Relaxed point defects in B2CS (R3m)

Each is one defect in a periodic cell, named by the atoms that it adds and removes. Nearby atoms may have rearranged, and its site needn't be the most stable one. Unless it was free, the lattice is the bulk crystal's, which may come from another functional.

One interstitial H atom (B36C18HS18, atomic moments summing to 0.5 μB), loosely relaxed in r2SCAN+rVV10:
73
Lattice="2.8558 -6.5951 6.2455 -7.1394 0.8244 6.2455 -7.1394 -7.4195 0" pbc="T T T"
B -7.108 -7.41 0.213
C -4.293 -4.161 0.359
B -2.891 -1.668 1.905
B -8.557 -6.595 1.998
B -5.702 -6.597 2.021
B -4.292 -4.142 1.993
B -1.417 -4.116 1.975
B 0.011 -1.646 2.005
S -8.577 -8.254 2.884
S -5.711 -8.248 2.93
S -7.136 -5.776 2.922
S -4.276 -5.778 2.94
S -1.423 -5.757 2.905
S -5.706 -3.296 2.905
S -2.858 -3.289 2.852
S 0 -3.299 2.904
S -4.279 -0.832 2.852
H -0.617 -8.609 5.628
B -1.594 -9.165 6.36
B -2.856 -6.591 6.437
B 0.059 -6.527 6.418
B -9.99 -4.124 6.439
B -7.125 -4.118 6.448
B -1.416 -4.113 6.447
B -8.476 -1.637 6.42
B -2.853 -11.56 6.46
B -5.691 -11.519 6.459
B -9.979 -9.063 6.465
B -7.136 -9.061 6.466
B -4.302 -9.057 6.459
C 0.147 -8.161 6.539
B -11.405 -6.594 6.468
B -8.556 -6.592 6.464
B -5.706 -6.589 6.463
B -4.271 -4.116 6.458
B -5.676 -1.645 6.463
C -5.675 -13.161 6.601
C -7.129 -10.707 6.609
C -4.279 -10.71 6.616
C -11.401 -8.239 6.622
C -8.558 -8.239 6.62
C -5.716 -8.236 6.621
C -2.897 -8.23 6.604
C -12.834 -5.774 6.625
C -9.982 -5.767 6.614
C -7.13 -5.765 6.613
C -4.276 -5.765 6.61
C -1.409 -5.759 6.579
C -8.548 -3.288 6.579
C -5.695 -3.293 6.609
C -2.844 -3.292 6.609
C -7.091 -0.816 6.607
B -9.986 -10.716 8.248
B -7.135 -10.713 8.247
B -2.877 -8.242 8.236
B -1.416 -5.765 8.218
B -5.702 -3.295 8.248
B -4.283 -10.72 8.252
B -11.414 -8.241 8.263
B -8.564 -8.242 8.259
B -5.71 -8.239 8.261
B -9.991 -5.768 8.256
B -7.133 -5.765 8.251
B -4.278 -5.772 8.25
S -7.135 -12.37 9.147
S -2.842 -4.953 9.148
S -11.414 -9.896 9.165
S -8.562 -9.896 9.168
S -5.71 -9.893 9.165
S -9.989 -7.416 9.174
S -7.139 -7.413 9.168
S -4.289 -7.413 9.18
S -5.705 -4.943 9.16

One interstitial H atom (B70C35HS35, charge +1), loosely relaxed in r2SCAN+rVV10:
141
Lattice="-9.9951 -7.4195 0 -8.5673 6.5951 -6.2455 1.4279 -10.717 -6.2455" pbc="T T T"
C -9.988 -5.782 -12.172
C -15.685 -10.63 -12.142
B -14.28 -13.202 -10.524
B -15.714 -10.691 -10.476
B -12.859 -10.721 -10.502
B -8.578 -8.268 -10.493
B -17.134 -8.212 -10.467
B -14.278 -8.225 -10.481
B -11.432 -8.247 -10.499
B -12.847 -5.762 -10.496
B -10 -5.778 -10.523
B -7.143 -5.787 -10.538
B -8.565 -3.269 -10.474
S -12.864 -12.373 -9.6
S -14.28 -9.887 -9.584
S -11.43 -9.898 -9.588
S -8.574 -9.904 -9.571
S -15.701 -7.4 -9.565
S -12.846 -7.409 -9.581
S -9.998 -7.422 -9.596
S -7.143 -7.422 -9.607
S -4.287 -7.423 -9.594
S -8.561 -4.95 -9.642
S -5.723 -4.953 -9.643
S -14.266 -4.933 -9.578
S -11.409 -4.94 -9.598
S -9.995 -2.46 -9.58
S -7.142 -2.455 -9.562
S -8.57 0.02 -9.561
H -8.574 5.622 -6.593
B -8.569 -17.679 -6.082
B -2.864 -13.194 -6.057
B -1.436 -10.714 -6.072
B -14.276 -3.316 -6.057
B -15.704 -0.834 -6.071
B -10.044 4.008 -6.077
B -7.101 4.004 -6.078
B -7.126 -15.566 -6.033
B -5.707 -13.16 -6.034
B -8.565 -13.143 -6.022
B -9.992 -10.698 -6.029
B -7.134 -10.698 -6.033
B -4.28 -10.706 -6.045
B -11.42 -8.242 -6.035
B -8.562 -8.236 -6.038
B -5.704 -8.235 -6.041
B -2.853 -8.225 -6.04
B -0.017 -8.141 -6.03
B -12.846 -5.781 -6.041
B -9.992 -5.773 -6.04
B -7.135 -5.769 -6.04
B -4.279 -5.76 -6.035
B -1.43 -5.734 -6.026
B -11.425 -3.31 -6.041
B -8.567 -3.306 -6.034
B -5.709 -3.3 -6.032
B -2.854 -3.288 -6.03
B -12.86 -0.844 -6.045
B -10.002 -0.848 -6.033
B -7.138 -0.845 -6.029
B -4.279 -0.836 -6.031
B -11.45 1.607 -6.043
B -8.572 1.597 -6.035
B -5.693 1.605 -6.039
B -14.288 1.651 -6.045
C -8.567 -14.783 -5.869
C -5.704 -14.804 -5.879
C -4.278 -12.354 -5.891
C -9.993 -12.338 -5.87
C -7.133 -12.339 -5.874
C -11.42 -9.884 -5.878
C -8.562 -9.878 -5.88
C -5.703 -9.881 -5.887
C -2.844 -9.883 -5.898
C -0.024 -9.8 -5.895
C -12.849 -7.425 -5.883
C -9.992 -7.418 -5.887
C -7.133 -7.413 -5.89
C -4.277 -7.408 -5.886
C -1.436 -7.377 -5.875
C -14.276 -4.963 -5.892
C -11.422 -4.954 -5.888
C -8.565 -4.949 -5.888
C -5.708 -4.944 -5.885
C -2.854 -4.93 -5.877
C -15.721 -2.495 -5.927
C -12.858 -2.488 -5.894
C -9.999 -2.487 -5.882
C -7.139 -2.483 -5.878
C -4.281 -2.475 -5.879
C -14.293 -0.008 -5.899
C -11.437 -0.026 -5.884
C -8.572 -0.028 -5.876
C -5.707 -0.024 -5.876
C -10.022 2.405 -5.888
C -7.123 2.403 -5.887
C -12.862 2.464 -5.894
C -8.572 4.692 -5.924
B -2.85 -9.885 -4.255
B -9.993 -7.417 -4.251
B -7.132 -7.416 -4.252
B -14.278 -4.956 -4.253
B -12.857 -2.484 -4.254
B -9.993 -12.345 -4.231
B -7.133 -12.346 -4.234
B -11.422 -9.884 -4.241
B -8.56 -9.882 -4.243
B -5.704 -9.883 -4.248
B -12.852 -7.42 -4.245
B -4.278 -7.41 -4.247
B -1.428 -7.395 -4.232
B -11.424 -4.95 -4.25
B -8.565 -4.946 -4.249
B -5.709 -4.945 -4.245
B -2.855 -4.934 -4.238
B -10 -2.482 -4.242
B -7.14 -2.478 -4.239
B -4.283 -2.473 -4.24
B -11.43 -0.013 -4.244
B -8.572 -0.015 -4.235
B -5.713 -0.009 -4.236
B -7.135 2.448 -4.246
S -8.561 -11.526 -3.323
S -9.991 -9.061 -3.334
S -7.131 -9.06 -3.336
S -4.274 -9.061 -3.341
S -11.422 -6.596 -3.338
S -8.563 -6.596 -3.343
S -5.708 -6.594 -3.337
S -2.857 -6.583 -3.326
S -12.857 -4.129 -3.34
S -9.997 -4.132 -3.336
S -7.139 -4.128 -3.333
S -4.285 -4.119 -3.329
S -1.428 -4.11 -3.325
S -11.435 -1.66 -3.336
S -8.573 -1.663 -3.327
S -5.712 -1.654 -3.326
S -2.857 -1.645 -3.331
S -7.146 0.814 -3.321
S -4.286 0.821 -3.332

One interstitial H atom (B70C35HS35, charge -1), relaxed in r2SCAN+rVV10:
141
Lattice="-9.9951 -7.4195 0 -8.5673 6.5951 -6.2455 1.4279 -10.717 -6.2455" pbc="T T T"
B -7.127 -4.115 -12.281
C -15.695 -10.714 -12.13
C -9.956 -5.748 -12.146
B -14.275 -13.193 -10.491
B -15.699 -10.715 -10.492
B -12.843 -10.72 -10.49
B -17.13 -8.238 -10.496
B -14.272 -8.24 -10.515
B -11.421 -8.247 -10.547
B -8.57 -8.241 -10.516
B -12.854 -5.767 -10.547
B -9.991 -5.767 -10.548
B -7.137 -5.764 -10.494
B -8.56 -3.298 -10.495
S -12.849 -12.372 -9.577
S -14.273 -9.887 -9.588
S -11.42 -9.896 -9.576
S -8.566 -9.89 -9.592
S -15.701 -7.416 -9.591
S -12.841 -7.413 -9.624
S -10 -7.414 -9.625
S -7.14 -7.42 -9.592
S -4.283 -7.424 -9.581
S -11.422 -4.951 -9.625
S -14.283 -4.941 -9.577
S -8.561 -4.941 -9.579
S -5.703 -4.946 -9.58
S -9.996 -2.471 -9.595
S -7.132 -2.465 -9.584
S -8.568 0.003 -9.586
B -2.855 -13.19 -6.334
B -1.407 -10.724 -6.051
B -9.991 4.144 -6.05
B -7.128 -15.656 -6.042
B -8.572 -13.181 -6.036
B -5.714 -13.166 -6.049
B -10.002 -10.713 -6.038
B -7.15 -10.709 -6.035
B -4.305 -10.724 -6.05
B -2.857 -8.251 -6.047
B -11.427 -8.243 -6.04
B -8.573 -8.24 -6.038
B -5.72 -8.241 -6.038
B 0.007 -8.24 -6.039
B -12.852 -5.774 -6.039
B -9.995 -5.77 -6.038
B -7.141 -5.767 -6.04
B -4.286 -5.771 -6.042
B -1.433 -5.769 -6.042
B -14.276 -3.304 -6.034
B -11.421 -3.303 -6.036
B -8.566 -3.299 -6.04
B -5.712 -3.297 -6.038
B -2.86 -3.296 -6.037
B -15.699 -0.83 -6.033
B -12.848 -0.837 -6.032
B -9.996 -0.832 -6.036
B -7.141 -0.825 -6.042
B -4.286 -0.826 -6.038
B -14.258 1.636 -6.049
B -11.439 1.635 -6.049
B -5.713 1.646 -6.04
B -8.574 1.651 -6.045
B -7.135 4.123 -6.036
C -8.564 -14.83 -5.89
C -5.708 -14.836 -5.901
C -10.003 -12.361 -5.887
C -7.154 -12.355 -5.885
C -4.322 -12.341 -5.899
C -11.428 -9.89 -5.888
C -8.578 -9.885 -5.884
C -5.727 -9.881 -5.885
C -2.857 -9.891 -5.903
C 0.014 -9.883 -5.887
C -12.854 -7.42 -5.891
C -9.999 -7.417 -5.885
C -7.145 -7.413 -5.887
C -4.288 -7.418 -5.89
C -1.428 -7.417 -5.892
C -14.279 -4.952 -5.884
C -11.423 -4.95 -5.885
C -8.568 -4.946 -5.885
C -5.713 -4.945 -5.892
C -2.86 -4.945 -5.891
C -15.701 -2.48 -5.884
C -12.847 -2.485 -5.88
C -9.992 -2.48 -5.886
C -7.14 -2.474 -5.892
C -4.286 -2.473 -5.877
C -14.275 -0.017 -5.883
C -11.42 -0.018 -5.883
C -8.568 -0.004 -5.889
C -5.713 -0.002 -5.892
C -12.848 2.429 -5.899
C -9.994 2.472 -5.902
C -7.139 2.472 -5.89
C -8.551 4.953 -5.886
B -2.856 -9.896 -4.272
B -12.851 -7.425 -4.252
B -4.286 -7.421 -4.252
B -1.427 -7.419 -4.254
B -5.707 -4.945 -4.252
B -2.864 -4.945 -4.252
B -7.137 -2.469 -4.252
B -8.57 -0.001 -4.25
B -5.716 -0.007 -4.252
B -7.142 2.474 -4.252
B -10.002 -12.361 -4.248
B -7.14 -12.358 -4.247
B -11.43 -9.886 -4.249
B -8.571 -9.889 -4.245
B -5.718 -9.894 -4.247
B -9.997 -7.418 -4.246
B -7.142 -7.416 -4.248
B -14.279 -4.952 -4.245
B -11.423 -4.948 -4.246
B -8.565 -4.944 -4.246
B -12.85 -2.478 -4.241
B -9.994 -2.476 -4.247
B -4.286 -2.474 -4.232
B -11.427 -0.003 -4.246
S -8.576 -11.537 -3.336
S -9.998 -9.064 -3.336
S -7.145 -9.059 -3.336
S -4.283 -9.067 -3.347
S -11.425 -6.595 -3.338
S -8.569 -6.592 -3.334
S -5.713 -6.593 -3.339
S -2.857 -6.596 -3.343
S -12.85 -4.128 -3.332
S -9.994 -4.125 -3.335
S -7.135 -4.119 -3.339
S -4.285 -4.128 -3.331
S -1.436 -4.117 -3.338
S -11.419 -1.657 -3.333
S -8.566 -1.65 -3.339
S -5.72 -1.645 -3.333
S -2.852 -1.643 -3.332
S -7.141 0.826 -3.342
S -4.285 0.818 -3.339
H -4.285 -2.478 -1.303
